Relaxed structures: Fm-3m ZrN(100) on I4/mmm HfH2(112)

3 cells of ZrN(100) on 2 of HfH2(112), with [011] along [11-1]; the film is strained by +0.5% and +0.4% in the plane and +0.1% along its normal. The learned potential PET-MAD placed the film on the substrate, for up to three pairs of terminations. DFT then relaxed up to 6 Å on each side of the interface, with the rest of the substrate held and the rest of the film rigid, and the same atoms of each slab alone.

The interface (28 H, 14 Hf, 18 N and 18 Zr atoms), relaxed in r2SCAN+rVV10:
78
Lattice="3.2549 0 0 0 9.7581 0 0 0 38.4" pbc="T T F"
H 2.709 1.188 7.418
H 2.712 3.681 7.409
H 2.709 6.067 7.418
H 2.712 8.56 7.409
Hf 1.118 4.872 7.823
Hf 1.118 9.751 7.823
Hf 2.536 2.44 9.08
Hf 2.536 7.319 9.08
H 0.917 1.289 9.231
H 0.917 3.587 9.235
H 0.917 6.168 9.231
H 0.917 8.466 9.235
Hf 0.765 0 10.814
H 2.386 1.25 10.777
H 2.386 3.629 10.779
Hf 0.765 4.879 10.814
H 2.386 6.129 10.777
H 2.386 8.508 10.779
H 0.603 1.22 12.399
Hf 2.23 2.439 12.399
H 0.603 3.659 12.399
H 0.603 6.099 12.399
Hf 2.23 7.319 12.399
H 0.603 8.538 12.399
Hf 0.431 0.036 14.005
Hf 0.431 4.842 14.005
H 2.071 6.076 13.996
H 2.071 8.559 13.997
H 2.068 1.28 14.109
H 2.068 3.597 14.109
H 0.315 6.133 15.575
Hf 1.929 7.317 15.611
H 0.316 8.501 15.573
H 0.317 1.189 15.776
Hf 1.935 2.438 15.846
H 0.317 3.686 15.774
Hf 0.221 5.126 17.287
H 1.863 6.277 17.343
H 1.863 8.354 17.345
Hf 0.221 9.505 17.288
H 1.876 1.037 17.454
H 1.876 3.836 17.454
Zr 1.847 7.315 19.305
N 0.222 5.639 19.443
N 0.222 8.99 19.444
Zr 1.846 0.905 19.624
Zr 1.846 3.966 19.624
N 0.224 2.436 19.657
Zr 0.224 5.72 21.741
N 1.851 7.314 21.656
Zr 0.224 8.908 21.741
N 1.851 0.796 21.832
Zr 0.223 2.436 21.839
N 1.851 4.074 21.832
Zr 1.852 0.809 24.068
N 0.224 2.436 24.068
Zr 1.852 4.062 24.068
N 0.224 5.688 24.068
Zr 1.852 7.315 24.068
N 0.224 8.941 24.068
N 1.852 0.809 26.36
Zr 0.224 2.436 26.36
N 1.852 4.062 26.36
Zr 0.224 5.688 26.36
N 1.852 7.315 26.36
Zr 0.224 8.941 26.36
Zr 1.851 0.808 28.633
Zr 1.851 4.061 28.633
Zr 1.851 7.314 28.633
N 0.226 2.435 28.665
N 0.226 5.688 28.665
N 0.226 8.94 28.665
Zr 0.226 2.436 30.813
Zr 0.226 5.689 30.813
Zr 0.226 8.941 30.813
N 1.856 0.81 31.012
N 1.856 4.063 31.012
N 1.856 7.316 31.012

The strained slab of Fm-3m ZrN(100) alone (18 N and 18 Zr atoms), relaxed in r2SCAN+rVV10:
36
Lattice="3.2549 0 0 0 9.7581 0 0 0 25.6" pbc="T T F"
N 0.253 2.436 7.062
N 0.253 5.688 7.062
N 0.253 8.941 7.062
Zr 1.881 0.809 7.221
Zr 1.881 4.062 7.221
Zr 1.881 7.315 7.221
N 1.881 0.81 9.349
N 1.881 4.062 9.349
N 1.881 7.315 9.349
Zr 0.253 2.436 9.424
Zr 0.253 5.689 9.424
Zr 0.253 8.941 9.424
Zr 1.881 0.81 11.654
N 0.253 2.436 11.654
Zr 1.881 4.062 11.654
N 0.253 5.689 11.654
Zr 1.881 7.315 11.654
N 0.253 8.941 11.654
N 1.881 0.81 13.946
Zr 0.253 2.436 13.946
N 1.881 4.062 13.946
Zr 0.253 5.689 13.946
N 1.881 7.315 13.946
Zr 0.253 8.941 13.946
Zr 1.88 0.809 16.219
Zr 1.88 4.061 16.219
Zr 1.88 7.314 16.219
N 0.255 2.435 16.252
N 0.255 5.688 16.252
N 0.255 8.941 16.252
Zr 0.255 2.437 18.399
Zr 0.255 5.689 18.399
Zr 0.255 8.942 18.399
N 1.885 0.811 18.599
N 1.885 4.064 18.599
N 1.885 7.316 18.599
